Relaxed point defects in CsIrS2O8 (R-3)

Each is one defect in a periodic cell, named by the atoms that it adds and removes. Nearby atoms may have rearranged, and its site needn't be the most stable one. Unless it was free, the lattice is the bulk crystal's, which may come from another functional.

One Ir vacancy (Cs4Ir3O32S8, charge -3), loosely relaxed in r2SCAN:
47
Lattice="-9.5701 0 0 -4.785 -8.2879 0 -4.785 -2.7626 9.052" pbc="T T T"
Ir -7.178 -4.156 0.002
O -10.493 -6.933 1.242
O -10.33 -4.028 1.24
O -12.627 -8.098 1.35
O -7.983 -8.058 1.286
O -5.819 -6.898 1.343
O -12.566 -5.644 1.274
O -7.893 -5.617 1.27
O -5.574 -3.933 1.276
O -8.18 -2.878 1.273
O -3.382 -2.865 1.256
O -5.405 -1.503 1.268
O -10.274 -1.595 1.356
S -4.782 -2.766 1.733
S -11.921 -6.927 1.752
S -7.181 -6.865 1.76
S -9.614 -2.794 1.751
O -7.289 -6.885 3.233
O -11.864 -6.816 3.223
O -9.538 -2.912 3.222
O -4.77 -2.76 3.192
Cs -14.351 -5.526 4.521
Cs -11.957 -1.388 4.534
Cs -7.189 -1.374 4.47
Cs -9.559 -5.543 4.563
O -14.341 -8.291 5.845
O -9.618 -8.193 5.822
O -11.847 -4.182 5.818
O -7.254 -4.195 5.824
S -14.349 -8.294 7.303
S -9.535 -8.277 7.294
S -11.962 -4.196 7.291
S -7.214 -4.119 7.299
O -8.878 -9.47 7.712
O -6.587 -5.424 7.747
O -13.324 -4.163 7.704
O -6.506 -2.968 7.745
O -13.734 -9.558 7.774
O -15.755 -8.196 7.765
O -10.965 -8.183 7.778
O -13.569 -7.126 7.778
O -8.812 -7.034 7.78
O -11.257 -5.443 7.792
O -8.649 -4.125 7.792
O -11.165 -2.999 7.764
Ir -7.182 -6.92 9.041
Ir -9.568 -2.769 9.047

One Ir vacancy (Cs4Ir3O32S8, charge -2, atomic moments summing to 0.9 μB), loosely relaxed in r2SCAN:
47
Lattice="-9.5701 0 0 -4.785 -8.2879 0 -4.785 -2.7626 9.052" pbc="T T T"
Ir -7.177 -4.149 -0.001
O -7.993 -8.061 1.248
O -10.5 -6.917 1.18
O -12.575 -5.645 1.22
O -7.899 -5.62 1.231
O -10.318 -4.033 1.191
O -8.176 -2.873 1.222
O -3.383 -2.869 1.241
O -12.631 -8.098 1.334
O -5.824 -6.905 1.32
O -5.576 -3.935 1.261
O -10.268 -1.594 1.337
O -5.405 -1.502 1.26
S -11.922 -6.928 1.72
S -7.183 -6.866 1.737
S -9.613 -2.795 1.725
S -4.783 -2.768 1.727
O -7.319 -6.883 3.2
O -11.843 -6.781 3.18
O -9.519 -2.938 3.184
O -4.77 -2.767 3.18
Cs -4.786 -5.526 4.524
Cs -11.958 -1.389 4.528
Cs -7.186 -1.371 4.462
Cs -9.556 -5.535 4.574
O -14.343 -8.294 5.857
O -9.638 -8.171 5.86
O -11.829 -4.178 5.854
O -7.265 -4.211 5.866
S -14.349 -8.294 7.31
S -9.539 -8.285 7.322
S -11.964 -4.195 7.318
S -7.207 -4.114 7.331
O -8.88 -9.475 7.734
O -13.321 -4.156 7.737
O -13.736 -9.562 7.783
O -15.757 -8.193 7.776
O -10.971 -8.192 7.829
O -13.564 -7.127 7.788
O -8.823 -7.037 7.826
O -11.245 -5.441 7.821
O -6.575 -5.424 7.792
O -8.641 -4.138 7.849
O -11.156 -2.998 7.803
O -6.501 -2.966 7.775
Ir -7.178 -6.913 9.038
Ir -9.57 -2.772 9.048

One interstitial O atom (Cs4Ir4O33S8, charge -2), loosely relaxed in r2SCAN:
49
Lattice="-9.5701 0 0 -4.785 -8.2879 0 -4.785 -2.7626 9.052" pbc="T T T"
Ir -4.835 -0.049 0.004
Ir -9.597 -0.137 0.06
Ir -11.941 -4.122 0.242
O -8.251 -2.726 0.739
O -7.732 -5.874 0.823
O -10.297 -1.721 1.032
O -5.597 -3.95 1.111
O -12.714 -8.133 1.244
O -8.025 -8.18 1.292
O -10.556 -7.051 1.323
O -5.508 -1.508 1.28
O -5.777 -7.237 1.43
O -3.473 -2.821 1.381
O -12.589 -5.685 1.452
S -7.228 -6.961 1.661
O -10.508 -3.924 1.67
S -4.919 -2.796 1.737
S -11.967 -6.997 1.811
S -9.274 -2.894 1.942
O -8.482 -3.98 2.656
O -7.368 -6.723 3.082
O -9.323 -1.907 3.09
O -5.04 -2.866 3.18
O -11.955 -7.089 3.263
Cs -2.369 -1.449 4.009
Cs -4.858 -5.637 4.483
Cs -9.641 -5.551 4.645
Cs -11.959 -9.72 4.839
O -11.98 -4.004 5.777
O -14.779 -8.353 5.932
O -9.256 -8.365 5.877
O -7.156 -4.236 5.946
S -12.028 -4.089 7.227
S -14.46 -8.352 7.346
S -9.418 -8.331 7.326
S -7.211 -4.239 7.396
O -10.884 -8.239 7.616
O -13.516 -7.212 7.56
O -11.398 -5.382 7.635
O -13.449 -4.004 7.63
O -13.795 -9.647 7.697
O -8.647 -4.136 7.815
O -11.257 -2.96 7.813
O -8.857 -9.548 7.924
O -8.738 -7.13 7.872
O -6.617 -5.508 7.861
O -6.478 -3.054 7.914
O -15.671 -8.237 8.17
Ir -11.969 -6.926 8.889

One interstitial Cs atom (Cs5Ir4O32S8, charge +1), loosely relaxed in r2SCAN:
49
Lattice="-9.5701 0 0 -4.785 -8.2879 0 -4.785 -2.7626 9.052" pbc="T T T"
Ir -14.316 -8.254 0.035
Ir -7.17 -4.113 0.038
O -7.86 -7.974 1.003
O -10.623 -6.896 0.978
O -5.39 -1.535 1.016
O -5.705 -6.851 1.137
O -12.678 -5.598 1.081
O -5.477 -3.96 1.143
O -10.342 -3.905 1.21
O -3.324 -2.813 1.217
O -12.759 -8.022 1.333
O -7.761 -5.563 1.343
O -8.152 -2.824 1.313
O -10.188 -1.459 1.288
S -7.095 -6.86 1.639
S -11.974 -6.785 1.608
S -4.755 -2.756 1.606
S -9.58 -2.744 1.743
O -11.834 -6.653 3.046
O -7.074 -7.039 3.079
O -4.827 -2.693 3.054
O -9.629 -2.781 3.194
Cs -9.566 -8.215 3.321
Cs -4.793 -5.461 4.217
Cs -7.478 -1.498 4.757
Cs -16.469 -9.778 4.928
Cs -9.576 -5.188 4.964
O -6.972 -4.155 5.849
O -9.631 -8.318 5.938
O -14.265 -7.973 5.859
O -12.221 -4.22 5.899
S -14.355 -8.146 7.294
S -12.027 -4.205 7.334
S -7.037 -4.106 7.296
S -9.576 -8.274 7.383
O -13.765 -9.493 7.616
O -11.163 -3.013 7.648
O -15.787 -8.133 7.7
O -8.486 -4.011 7.689
O -8.8 -7.063 7.778
O -11.322 -5.446 7.753
O -6.43 -5.333 7.85
O -6.313 -2.904 7.775
O -8.89 -9.508 7.857
O -10.973 -8.206 7.885
O -13.641 -7.055 7.974
O -13.329 -4.131 8.013
Ir -9.546 -2.726 8.871
Ir -7.163 -6.85 8.997

One interstitial Ir atom (Cs4Ir5O32S8, charge +3), loosely relaxed in r2SCAN:
49
Lattice="-9.5701 0 0 -4.785 -8.2879 0 -4.785 -2.7626 9.052" pbc="T T T"
Ir -9.757 -5.624 0.632
O -12.61 -5.734 1.145
O -3.277 -2.856 1.073
O -7.91 -8.131 1.176
O -7.776 -5.702 1.175
O -5.472 -3.919 1.215
O -8.14 -2.826 1.223
O -5.333 -1.504 1.15
O -12.807 -8.164 1.295
O -5.738 -7.011 1.273
O -10.416 -3.845 1.292
O -10.195 -1.459 1.305
O -10.597 -7.189 1.562
S -4.661 -2.751 1.65
S -7.13 -7.015 1.748
S -12.172 -6.96 1.837
S -9.484 -2.654 1.781
O -4.57 -2.704 3.077
O -7.218 -6.934 3.168
O -9.502 -2.746 3.204
O -12.247 -6.867 3.255
Cs -4.88 -5.289 4.546
Cs -7.029 -1.465 4.477
Cs -16.661 -9.645 4.601
Cs -9.662 -5.566 4.676
O -13.94 -7.986 5.787
O -9.581 -8.354 5.864
O -7.261 -4.172 5.899
O -11.937 -4.038 5.943
S -14.344 -8.283 7.116
S -9.551 -8.346 7.298
O -15.812 -8.021 7.302
S -7.215 -4.11 7.33
O -13.922 -9.697 7.414
S -11.983 -4.126 7.374
O -8.74 -7.141 7.732
O -8.91 -9.585 7.806
O -10.939 -8.225 7.836
O -11.298 -5.393 7.793
O -13.399 -4.134 7.85
O -8.647 -3.98 7.802
O -6.414 -2.941 7.779
O -6.558 -5.348 7.876
O -11.313 -2.921 7.98
O -13.701 -7.284 8.152
Ir -16.727 -6.961 8.939
Ir -14.39 -11.01 9.033
Ir -11.857 -6.889 9.049
Ir -4.804 -2.785 9.036

One interstitial Ir atom (Cs4Ir5O32S8, charge +2, atomic moments summing to 0.9 μB), loosely relaxed in r2SCAN:
49
Lattice="-9.5701 0 0 -4.785 -8.2879 0 -4.785 -2.7626 9.052" pbc="T T T"
Ir -9.602 -8.241 0.016
Ir -7.056 -4.142 0.05
Ir -9.753 -5.678 0.725
O -12.62 -5.747 1.056
O -3.273 -2.82 1.102
O -7.867 -8.05 1.15
O -5.668 -7.024 1.242
O -5.438 -3.907 1.239
O -10.446 -3.839 1.237
O -8.157 -2.826 1.242
O -5.33 -1.484 1.226
O -12.833 -8.171 1.281
O -10.206 -1.465 1.256
O -7.602 -5.603 1.411
O -10.645 -7.233 1.602
S -9.536 -2.682 1.744
S -4.64 -2.735 1.686
S -7.045 -6.979 1.772
S -12.213 -6.942 1.796
O -4.556 -2.715 3.119
O -7.074 -7.06 3.203
O -12.335 -6.811 3.214
O -9.58 -2.757 3.174
Cs -7.094 -1.435 4.341
Cs -9.628 -5.614 4.579
Cs -4.885 -5.286 4.632
Cs -16.666 -9.663 4.676
O -9.697 -8.382 5.843
O -13.889 -8.003 5.856
O -11.851 -4.06 5.934
O -7.327 -4.082 5.855
S -14.33 -8.291 7.181
S -9.587 -8.348 7.278
O -15.791 -8 7.308
S -7.241 -4.062 7.29
O -13.941 -9.725 7.444
S -11.96 -4.16 7.365
O -8.787 -7.126 7.646
O -6.408 -2.913 7.724
O -8.904 -9.578 7.763
O -11.317 -5.44 7.784
O -6.585 -5.319 7.779
O -13.399 -4.139 7.769
O -8.645 -3.971 7.824
O -10.947 -8.26 7.89
O -11.316 -2.973 8.023
O -13.677 -7.331 8.225
Ir -7.202 -6.898 8.88
Ir -4.797 -2.796 8.994

One interstitial S atom (Cs4Ir4O32S9, charge +2), loosely relaxed in r2SCAN:
49
Lattice="-9.5701 0 0 -4.785 -8.2879 0 -4.785 -2.7626 9.052" pbc="T T T"
Ir -11.923 -4.207 0.205
O -7.928 -8.084 1.05
O -10.63 -7.024 1.004
O -8.295 -2.818 1.033
O -12.722 -8.237 1.086
O -5.723 -6.999 1.122
O -5.457 -1.531 1.073
O -12.784 -5.823 1.213
O -5.605 -3.963 1.209
O -3.436 -2.861 1.224
O -7.685 -5.635 1.271
O -10.16 -1.254 1.297
S -10.162 -5.265 1.39
S -7.125 -6.982 1.638
S -12.091 -7.067 1.68
O -10.596 -3.507 1.738
S -4.881 -2.754 1.674
S -9.44 -2.416 1.816
O -11.935 -7.152 3.09
O -7.14 -7.086 3.073
O -4.9 -2.685 3.109
O -9.198 -2.343 3.221
Cs -4.756 -5.582 4.318
Cs -2.442 -1.448 4.519
Cs -9.461 -5.376 4.685
Cs -11.81 -9.717 4.971
O -14.476 -8.261 5.81
O -12.013 -4.244 5.758
O -9.456 -8.028 5.905
O -6.972 -4.544 6.004
S -14.393 -8.256 7.245
S -11.988 -4.208 7.2
S -9.474 -8.26 7.321
S -7.108 -4.278 7.409
O -8.902 -9.605 7.596
O -11.186 -3.018 7.639
O -13.749 -9.523 7.719
O -13.557 -7.11 7.694
O -11.331 -5.449 7.711
O -13.383 -4.103 7.71
O -8.562 -4.144 7.725
O -15.804 -8.132 7.779
O -6.422 -3 7.754
O -10.863 -8.224 7.852
O -8.645 -7.17 7.966
O -6.466 -5.384 8.205
Ir -9.582 -2.798 8.881
Ir -4.768 -2.751 8.912
Ir -11.96 -6.933 8.973

O in place of one Cs atom (Cs3Ir4O33S8, charge -1), loosely relaxed in r2SCAN:
48
Lattice="-9.5701 0 0 -4.785 -8.2879 0 -4.785 -2.7626 9.052" pbc="T T T"
Ir -9.619 -8.292 0.099
Ir -7.201 -4.133 0.088
O -5.832 -6.96 0.983
O -12.738 -8.089 1.132
O -10.253 -1.521 1.105
O -12.659 -5.644 1.157
O -10.377 -3.946 1.166
O -3.416 -2.84 1.166
O -10.605 -6.965 1.307
O -5.585 -3.953 1.33
O -8.208 -2.855 1.343
O -5.449 -1.52 1.345
O -8.014 -8.065 1.405
O -7.817 -5.651 1.388
S -12.043 -6.889 1.7
S -7.129 -6.917 1.66
S -9.664 -2.757 1.703
S -4.77 -2.783 1.769
O -6.646 -7.028 3.116
O -12.177 -6.891 3.13
O -9.777 -2.687 3.133
O -4.67 -2.812 3.21
O -7.686 -6.786 4.143
Cs -7.215 -1.414 4.312
Cs -7.237 -9.633 4.755
Cs -4.867 -5.46 4.823
O -14.221 -8.359 5.947
O -9.775 -8.291 5.856
O -11.837 -4.244 5.916
O -7.372 -4.027 5.877
S -9.652 -8.269 7.285
S -11.901 -4.192 7.347
S -7.279 -4.118 7.305
S -14.324 -8.302 7.386
O -8.967 -9.531 7.738
O -8.834 -7.108 7.729
O -6.611 -5.401 7.699
O -15.767 -8.21 7.758
O -13.342 -4.108 7.762
O -11.177 -2.978 7.842
O -6.46 -2.963 7.799
O -11.016 -8.191 7.888
O -13.603 -7.096 7.884
O -11.291 -5.411 7.944
O -8.624 -4.077 7.933
O -13.712 -9.524 7.975
Ir -4.78 -2.788 8.943
Ir -7.215 -6.911 8.978

O in place of one S atom (Cs4Ir4O33S7, charge +2, atomic moments summing to 3.7 μB), loosely relaxed in r2SCAN:
48
Lattice="-9.5701 0 0 -4.785 -8.2879 0 -4.785 -2.7626 9.052" pbc="T T T"
Ir -9.528 -8.228 0.095
Ir -7.242 -4.119 0.051
O -12.745 -8.091 1.201
O -5.78 -6.968 1.162
O -10.336 -3.964 1.217
O -10.231 -1.515 1.174
O -10.563 -6.98 1.322
O -12.619 -5.648 1.266
O -7.822 -5.627 1.29
O -5.568 -3.927 1.295
O -3.364 -2.886 1.265
O -8.168 -2.836 1.311
O -7.963 -8.065 1.373
O -5.363 -1.501 1.362
S -9.619 -2.742 1.727
S -12.008 -6.936 1.755
S -7.121 -6.876 1.768
S -4.75 -2.79 1.793
O -12.056 -6.953 3.19
O -7.03 -6.844 3.201
O -4.711 -2.838 3.234
O -9.676 -2.722 3.162
Cs -9.585 -5.55 4.345
O -14.312 -8.32 4.499
Cs -6.976 -1.557 4.544
Cs -2.599 -1.445 4.688
Cs -4.769 -5.3 4.812
O -14.24 -8.308 5.729
O -9.639 -8.129 5.959
O -11.744 -4.185 5.996
O -7.425 -4.206 5.979
S -9.618 -8.242 7.393
S -7.239 -4.181 7.404
S -11.88 -4.133 7.426
O -8.974 -9.526 7.777
O -13.323 -4.042 7.784
O -6.393 -3.008 7.756
O -11.009 -8.209 7.937
O -15.946 -8.115 7.937
O -6.548 -5.428 7.868
O -13.741 -9.723 8.05
O -8.866 -7.072 7.963
O -13.405 -7.003 7.995
O -11.251 -5.359 8.022
O -11.176 -2.937 7.978
O -8.572 -4.128 8.082
Ir -16.733 -6.983 9.047
Ir -4.791 -2.766 9.021

O in place of one S atom (Cs4Ir4O33S7, charge +1, atomic moments summing to 4.4 μB), loosely relaxed in r2SCAN:
48
Lattice="-9.5701 0 0 -4.785 -8.2879 0 -4.785 -2.7626 9.052" pbc="T T T"
Ir -9.491 -8.285 0.005
Ir -11.939 -4.158 0.073
O -7.785 -5.651 1.142
O -8.127 -2.819 1.087
O -12.67 -8.131 1.162
O -7.899 -8.087 1.248
O -10.493 -7.006 1.239
O -5.717 -6.982 1.159
O -5.58 -3.94 1.211
O -10.158 -1.493 1.217
O -5.398 -1.509 1.242
O -12.56 -5.695 1.277
O -10.302 -3.932 1.304
O -3.408 -2.909 1.449
S -11.929 -6.971 1.712
S -7.1 -6.878 1.672
S -9.502 -2.74 1.695
S -4.846 -2.782 1.796
O -7.083 -6.826 3.11
O -9.379 -2.711 3.131
O -11.927 -7.035 3.153
O -5.019 -2.774 3.231
Cs -2.528 -1.487 4.264
Cs -9.53 -5.533 4.37
Cs -14.279 -5.514 4.62
Cs -12.154 -9.569 4.962
O -14.838 -8.315 5.899
O -9.527 -8.193 5.894
O -11.784 -4.118 5.889
O -7.236 -4.27 5.959
O -15.772 -7.729 6.567
S -9.499 -8.276 7.333
S -11.866 -4.125 7.327
S -7.139 -4.209 7.395
O -8.875 -9.564 7.742
O -13.291 -4.062 7.744
O -13.301 -7.063 7.806
O -11.221 -5.387 7.838
O -6.373 -2.986 7.772
O -10.908 -8.269 7.864
O -8.76 -7.114 7.888
O -6.456 -5.401 7.948
O -11.144 -2.95 7.894
O -13.664 -9.8 7.959
O -15.695 -8.105 8.038
O -8.531 -4.161 7.973
Ir -11.956 -6.907 8.949
Ir -14.302 -2.777 8.997

O in place of one S atom (Cs4Ir4O33S7, charge -3, atomic moments summing to 0.8 μB), loosely relaxed in r2SCAN:
48
Lattice="-9.5701 0 0 -4.785 -8.2879 0 -4.785 -2.7626 9.052" pbc="T T T"
Ir -14.336 -8.271 0.041
Ir -9.527 -8.236 0.02
Ir -7.13 -4.203 0.085
O -10.265 -3.924 0.802
O -12.627 -5.652 1.009
O -7.882 -8.094 1.224
O -10.533 -6.914 1.229
O -12.688 -8.054 1.278
O -8.165 -2.841 1.251
O -10.19 -1.523 1.308
O -5.729 -7.002 1.353
O -7.774 -5.665 1.363
O -3.353 -2.838 1.466
O -5.36 -1.453 1.459
S -11.959 -6.798 1.649
O -5.571 -3.859 1.595
S -9.623 -2.866 1.602
S -7.144 -6.941 1.796
S -4.718 -2.703 1.991
O -9.758 -3.131 3.02
O -11.965 -6.642 3.09
O -7.206 -6.996 3.242
O -4.682 -2.635 3.452
O -14.229 -8.5 4.246
Cs -11.971 -9.606 4.391
Cs -9.509 -5.601 4.614
Cs -16.577 -9.594 5.08
Cs -14.463 -5.924 5.18
O -7.265 -3.962 5.849
O -9.708 -8.22 5.945
O -11.905 -4.265 5.952
O -16.481 -7.852 7.18
S -7.181 -4.042 7.299
S -9.609 -8.285 7.397
S -11.921 -4.171 7.402
O -13.649 -9.702 7.714
O -13.231 -7.345 7.704
O -6.531 -5.302 7.702
O -8.907 -9.546 7.794
O -13.346 -4.056 7.836
O -11.17 -2.964 7.828
O -6.371 -2.903 7.792
O -14.195 -8.34 7.942
O -8.556 -4.042 7.862
O -10.986 -8.375 7.965
O -9.098 -7.017 8.007
O -11.281 -5.377 7.966
Ir -7.277 -6.851 8.819

O in place of one S atom (Cs4Ir4O33S7, charge -5, atomic moments summing to 0.9 μB), loosely relaxed in r2SCAN:
48
Lattice="-9.5701 0 0 -4.785 -8.2879 0 -4.785 -2.7626 9.052" pbc="T T T"
Ir -14.355 -8.284 0.02
Ir -7.133 -4.154 0.05
O -10.234 -3.934 0.875
O -7.777 -7.941 0.973
O -12.635 -5.632 1.139
O -8.156 -2.732 1.134
O -10.551 -6.898 1.156
O -12.712 -8.035 1.298
O -10.221 -1.52 1.291
O -7.899 -5.528 1.39
O -5.818 -6.762 1.621
O -5.593 -3.794 1.649
S -9.578 -2.815 1.593
O -3.346 -2.833 1.555
O -5.306 -1.39 1.555
S -11.948 -6.833 1.677
S -7.246 -6.824 1.811
S -4.722 -2.67 2.068
O -9.618 -3.077 3.015
O -11.862 -6.712 3.119
O -7.622 -7.053 3.196
O -4.689 -2.615 3.523
O -14.301 -8.415 4.293
Cs -9.539 -5.573 4.522
Cs -12.124 -9.533 4.752
Cs -14.415 -6.036 5.045
Cs -16.465 -9.526 5.064
O -7.321 -4.126 5.84
O -11.557 -4.209 5.87
O -9.651 -8.107 6.006
S -11.847 -4.261 7.298
S -7.182 -4.123 7.287
S -9.608 -8.296 7.445
O -16.349 -7.925 7.386
O -13.864 -9.82 7.53
O -13.276 -4.276 7.529
O -13.147 -7.16 7.647
O -8.939 -9.584 7.749
O -14.315 -8.504 7.651
O -6.528 -5.367 7.733
O -6.359 -2.97 7.692
O -11.139 -5.452 7.863
O -8.545 -4.115 7.886
O -10.984 -8.394 8.001
O -11.271 -3.048 7.952
O -9.068 -7.086 8.116
Ir -7.248 -6.875 8.945
Ir -14.325 -11.029 9.035

Cs in place of one O atom (Cs5Ir4O31S8, charge +1), loosely relaxed in r2SCAN:
48
Lattice="-9.5701 0 0 -4.785 -8.2879 0 -4.785 -2.7626 9.052" pbc="T T T"
Ir -9.568 -8.278 0.046
Ir -11.958 -4.152 0.033
Ir -7.185 -4.149 0.029
O -12.724 -8.074 1.198
O -5.786 -6.979 1.194
O -10.555 -6.932 1.218
O -7.856 -5.666 1.22
O -12.621 -5.647 1.243
O -10.304 -3.964 1.223
O -8.151 -2.823 1.236
O -10.201 -1.516 1.199
O -7.942 -8.1 1.262
O -5.584 -3.941 1.322
O -3.378 -2.875 1.33
O -5.406 -1.498 1.321
S -11.953 -6.89 1.699
S -7.194 -6.897 1.703
S -9.56 -2.778 1.697
S -4.79 -2.771 1.784
O -11.956 -6.922 3.154
O -7.153 -6.877 3.158
O -9.575 -2.755 3.152
O -4.795 -2.772 3.243
Cs -14.357 -8.269 3.631
Cs -9.578 -5.527 4.343
Cs -4.787 -5.12 4.945
Cs -6.817 -1.587 4.939
Cs -2.755 -1.587 4.92
O -9.574 -8.098 5.935
O -11.802 -4.23 5.937
O -7.357 -4.238 5.949
S -14.347 -8.294 7.251
S -9.588 -8.22 7.382
S -11.89 -4.161 7.385
S -7.23 -4.197 7.395
O -8.958 -9.537 7.734
O -13.344 -4.051 7.745
O -6.4 -2.994 7.739
O -13.736 -9.584 7.802
O -15.783 -8.149 7.757
O -13.528 -7.109 7.767
O -10.994 -8.225 7.856
O -6.516 -5.411 7.86
O -11.186 -2.945 7.862
O -8.849 -7.081 7.958
O -11.273 -5.376 7.951
O -8.579 -4.13 7.986
Ir -4.782 -2.76 8.992

Ir in place of one O atom (Cs4Ir5O31S8, charge +1, atomic moments summing to 1.9 μB), loosely relaxed in r2SCAN:
48
Lattice="-9.5701 0 0 -4.785 -8.2879 0 -4.785 -2.7626 9.052" pbc="T T T"
Ir -2.441 -4.095 0.109
O -5.768 -6.973 1.105
O -7.853 -5.697 1.096
O -7.95 -8.12 1.167
O -10.637 -6.987 1.185
O -5.582 -3.959 1.191
O -8.179 -2.911 1.224
O -10.239 -1.588 1.235
O -5.485 -1.507 1.225
O -3.425 -2.816 1.349
O -12.84 -8.093 1.405
O -12.623 -5.62 1.421
O -10.363 -4.008 1.357
S -7.181 -6.917 1.608
S -4.873 -2.767 1.735
S -11.987 -6.916 1.815
S -9.566 -2.802 1.755
O -7.146 -6.889 3.05
O -4.96 -2.778 3.176
O -9.489 -2.723 3.198
O -11.871 -6.97 3.25
Cs -2.46 -1.396 4.177
Cs -4.802 -5.562 4.421
Cs -9.511 -5.409 4.421
Cs -11.931 -9.633 4.732
O -9.492 -7.956 5.833
O -14.539 -8.292 5.859
O -7.1 -4.199 5.921
O -12.045 -4.135 5.889
S -14.434 -8.301 7.294
S -9.458 -8.069 7.293
S -12.03 -4.228 7.32
S -7.154 -4.156 7.361
Ir -17.626 -9.682 7.71
O -13.825 -9.574 7.748
O -10.901 -8.168 7.75
O -13.649 -7.146 7.775
O -11.282 -5.403 7.782
O -8.571 -4.016 7.79
O -6.374 -2.953 7.833
O -15.868 -8.2 7.853
O -8.845 -6.814 7.891
O -6.54 -5.387 7.923
O -13.393 -4.248 7.916
O -11.326 -2.952 7.871
Ir -11.965 -6.931 8.995
Ir -14.312 -2.765 9.016
Ir -9.612 -2.776 9.044

Ir in place of one O atom (Cs4Ir5O31S8, charge -1), loosely relaxed in r2SCAN:
48
Lattice="-9.5701 0 0 -4.785 -8.2879 0 -4.785 -2.7626 9.052" pbc="T T T"
Ir -2.447 -4.113 0.131
O -5.771 -7.003 1.075
O -7.831 -5.685 1.109
O -7.956 -8.102 1.176
O -10.645 -6.99 1.212
O -8.246 -2.847 1.159
O -5.473 -1.498 1.235
O -12.838 -8.117 1.328
O -5.615 -3.939 1.266
O -10.365 -4.035 1.425
O -3.435 -2.838 1.384
O -10.338 -1.612 1.395
O -12.627 -5.625 1.479
S -7.144 -6.916 1.599
S -12.029 -6.965 1.795
S -9.589 -2.797 1.805
S -4.877 -2.752 1.765
O -7.105 -6.878 3.05
O -11.936 -7.063 3.242
O -4.953 -2.733 3.212
O -9.398 -2.785 3.251
Cs -9.563 -5.475 4.266
Cs -2.446 -1.358 4.276
Cs -14.329 -5.534 4.446
Cs -11.845 -9.648 4.923
O -14.481 -8.278 5.831
O -9.602 -7.784 5.843
O -11.935 -4.14 5.845
O -7.213 -4.38 5.888
S -14.403 -8.273 7.276
S -9.4 -8.078 7.283
S -12.018 -4.203 7.286
S -7.198 -4.197 7.326
O -6.378 -2.996 7.648
Ir -17.624 -9.589 7.677
O -13.813 -9.56 7.735
O -13.571 -7.134 7.725
O -10.864 -8.185 7.819
O -15.798 -8.129 7.823
O -11.272 -5.38 7.777
O -13.411 -4.266 7.771
O -8.608 -4.011 7.77
O -8.849 -6.771 7.927
O -11.354 -2.945 7.872
O -6.56 -5.369 7.984
Ir -14.341 -2.839 8.934
Ir -11.946 -6.913 8.99
Ir -9.629 -2.758 9.038

Ir in place of one Cs atom (Cs3Ir5O32S8, charge +1, atomic moments summing to 1 μB), loosely relaxed in r2SCAN:
48
Lattice="-9.5701 0 0 -4.785 -8.2879 0 -4.785 -2.7626 9.052" pbc="T T T"
Ir -11.909 -4.126 0.04
Ir -7.155 -4.147 0.029
O -5.415 -1.525 1.06
O -7.917 -8.074 1.151
O -10.468 -6.951 1.181
O -5.735 -6.982 1.197
O -10.271 -3.876 1.192
O -8.122 -2.745 1.162
O -10.159 -1.417 1.22
O -12.666 -8.018 1.253
O -7.777 -5.615 1.285
O -5.516 -3.937 1.258
O -3.339 -2.814 1.266
O -12.488 -5.598 1.364
S -7.153 -6.913 1.698
S -9.521 -2.697 1.695
S -4.765 -2.713 1.685
S -11.831 -6.882 1.758
O -7.156 -6.99 3.132
O -9.524 -2.702 3.13
O -4.812 -2.607 3.125
O -11.75 -6.948 3.22
Cs -4.89 -5.509 4.262
Cs -7.165 -9.641 4.453
Cs -7.262 -1.49 4.536
Ir -10.952 -6.206 5.697
O -11.871 -4.367 5.744
O -14.373 -8.195 5.884
O -9.862 -7.903 5.905
O -7.106 -4.187 5.862
S -11.925 -4.155 7.247
S -14.327 -8.248 7.326
S -7.119 -4.173 7.298
S -9.613 -8.226 7.389
O -8.981 -9.551 7.493
O -11.262 -5.524 7.658
O -13.304 -4.056 7.683
O -11.112 -3.035 7.654
O -13.644 -9.509 7.751
O -13.543 -7.078 7.828
O -6.482 -5.416 7.819
O -8.527 -4.076 7.788
O -6.351 -2.974 7.782
O -15.713 -8.219 7.874
O -8.789 -7.131 7.888
O -10.948 -8.304 8.004
Ir -19.09 -11.018 9
Ir -14.286 -11.023 8.975

Ir in place of one S atom (Cs4Ir5O32S7, charge -3), loosely relaxed in r2SCAN:
48
Lattice="-9.5701 0 0 -4.785 -8.2879 0 -4.785 -2.7626 9.052" pbc="T T T"
Ir -14.352 -8.291 0.042
Ir -9.556 -8.257 0.033
O -8.183 -2.819 1.205
O -12.725 -8.066 1.338
O -7.964 -8.007 1.337
O -10.534 -6.996 1.332
O -12.584 -5.644 1.276
O -7.889 -5.553 1.323
O -10.365 -3.959 1.291
O -5.488 -3.977 1.317
O -10.223 -1.524 1.317
O -5.831 -6.866 1.44
O -3.387 -2.762 1.365
O -5.492 -1.547 1.404
S -9.57 -2.791 1.735
S -11.943 -6.885 1.778
S -7.242 -6.794 1.83
S -4.792 -2.781 1.827
O -11.934 -6.833 3.235
O -9.51 -2.841 3.191
O -7.346 -6.787 3.29
O -4.8 -2.831 3.297
Cs -2.426 -1.368 4.333
Cs -7.134 -1.404 4.412
Cs -14.336 -5.489 4.586
Cs -9.578 -5.535 4.627
O -14.351 -8.333 5.007
O -11.797 -4.088 5.791
O -9.578 -8.305 5.856
O -7.229 -4.118 5.868
Ir -14.356 -8.328 6.819
S -9.571 -8.311 7.318
S -11.905 -4.17 7.251
S -7.184 -4.149 7.327
O -13.319 -4.107 7.63
O -11.277 -5.454 7.696
O -6.554 -5.433 7.739
O -8.948 -9.572 7.775
O -10.976 -8.237 7.794
O -8.809 -7.126 7.789
O -11.173 -3.013 7.828
O -6.376 -3.002 7.789
O -15.933 -8.369 7.942
O -13.631 -6.913 7.921
O -8.569 -4.087 7.857
O -13.508 -9.629 7.972
Ir -16.723 -6.934 9.033
Ir -11.991 -6.915 9.012
